Relaxed surfaces of ZrSnPt (F-43m)

Miller indices refer to the conventional cell with roughly a = 6.3 Å. A slab's termination, or an adsorbate's site, needn't be the most stable one. Unless it was free, the lattice is the bulk crystal's, which may come from another functional.

A (111) slab (4 Pt, 4 Sn and 4 Zr atoms), relaxed in r2SCAN+rVV10 with the first 6 atoms held:
12
Lattice="4.5047 0 0 -2.2523 3.9011 0 0 0 27.8731" pbc="T T F"
Sn 2.252 1.3 11.178
Pt 0 0 12.098
Zr 0 2.601 13.017
Sn 0 0 14.856
Pt 0 2.601 15.776
Zr 2.252 1.3 16.695
Sn 0 2.601 7.721
Pt 2.252 1.3 8.466
Zr 0 0 9.311
Sn 0 2.601 18.529
Pt 2.252 1.3 19.491
Zr 0 0 20.224

A (100) slab (10 Pt, 10 Sn and 10 Zr atoms), relaxed in r2SCAN+rVV10:
30
Lattice="6.3705 0 0 0 6.3705 0 0 0 30.9264" pbc="T T F"
Pt 1.593 4.778 7.901
Sn 3.306 0.121 8.996
Sn 6.25 3.064 8.996
Zr 6.345 0.025 9.174
Zr 3.21 3.16 9.174
Pt 1.593 1.593 10.739
Pt 4.778 4.778 10.739
Sn 6.369 0.002 12.302
Zr 0.001 3.186 12.277
Sn 3.187 3.183 12.302
Zr 3.184 6.37 12.277
Pt 4.778 1.593 13.871
Pt 1.593 4.778 13.873
Zr 0.001 0 15.463
Sn 3.186 0 15.463
Zr 3.185 3.185 15.463
Sn 6.37 3.185 15.463
Pt 1.593 1.593 17.054
Pt 4.778 4.778 17.055
Zr 3.184 0.001 18.649
Zr 0.001 3.184 18.649
Sn 3.187 3.187 18.624
Sn 6.369 6.369 18.624
Pt 4.778 1.593 20.188
Pt 1.593 4.778 20.188
Zr 3.21 3.21 21.752
Zr 6.345 6.346 21.752
Sn 6.25 3.306 21.931
Sn 3.306 6.25 21.931
Pt 1.593 1.593 23.026

A (110) slab (7 Pt, 7 Sn and 7 Zr atoms), relaxed in r2SCAN+rVV10:
21
Lattice="4.5047 0 0 0 6.3705 0 0 0 28.514" pbc="T T F"
Sn 0 3.271 7.329
Zr 0 0.012 7.606
Pt 2.252 1.564 7.686
Zr 2.252 3.167 9.727
Pt 0 4.799 9.77
Sn 2.252 6.323 9.809
Zr 0 0.003 12.022
Pt 2.252 1.582 12.018
Sn 0 3.179 12.002
Zr 2.252 3.181 14.257
Pt 0 4.774 14.257
Sn 2.252 6.359 14.257
Zr 0 0.003 16.492
Pt 2.252 1.582 16.496
Sn 0 3.179 16.512
Pt 0 4.799 18.744
Sn 2.252 6.323 18.705
Zr 2.252 3.167 18.787
Pt 2.252 1.564 20.828
Zr 0 0.012 20.908
Sn 0 3.271 21.185

A (331) slab (10 Pt, 10 Sn and 10 Zr atoms), relaxed in r2SCAN+rVV10 with the first 12 atoms held:
30
Lattice="4.5047 0 0 2.2523 9.8177 0 0 0 28.8843" pbc="T T F"
Sn 4.505 4.134 11.885
Pt 2.252 2.584 12.25
Zr 4.505 1.033 12.615
Sn 2.252 7.751 13.346
Pt 4.505 6.201 13.711
Zr 2.252 4.65 14.077
Sn 2.252 1.55 14.808
Pt 0 0 15.173
Zr 4.505 8.268 15.538
Sn 4.505 5.167 16.269
Pt 2.252 3.617 16.634
Zr 4.505 2.067 17
Sn 4.502 2.894 7.7
Pt 2.251 1.459 8.063
Zr 2.254 9.703 8.331
Sn 2.258 6.685 8.861
Pt 4.51 5.136 9.351
Zr 2.251 3.638 9.647
Sn 2.253 0.472 10.509
Pt 2.253 8.77 10.805
Zr 4.507 7.202 11.123
Sn 2.253 8.81 17.751
Pt 4.505 7.268 18.074
Zr 2.252 5.705 18.437
Sn 2.252 2.49 19.146
Pt 4.504 1.006 19.613
Zr 4.504 9.26 19.934
Pt 2.251 4.597 20.799
Sn 4.504 6.265 20.752
Zr 4.503 3.182 21.174

A (111) slab (6 Pt, 6 Sn and 6 Zr atoms), relaxed in r2SCAN+rVV10 with the first 6 atoms held:
18
Lattice="4.5047 0 0 -2.2523 3.9011 0 0 0 35.2292" pbc="T T F"
Sn 0 0 14.856
Pt 0 2.601 15.776
Zr 2.252 1.3 16.695
Sn 0 2.601 18.534
Pt 2.252 1.3 19.454
Zr 0 0 20.373
Sn 0 2.601 7.755
Pt 2.252 1.3 8.502
Zr 0 0 9.333
Sn 2.252 1.3 11.219
Pt 0 0 12.112
Zr 0 2.601 13.021
Sn 2.252 1.3 22.21
Pt 0 0 23.123
Zr 0 2.601 24.047
Sn 0 0 25.879
Pt 0 2.601 26.845
Zr 2.252 1.3 27.583
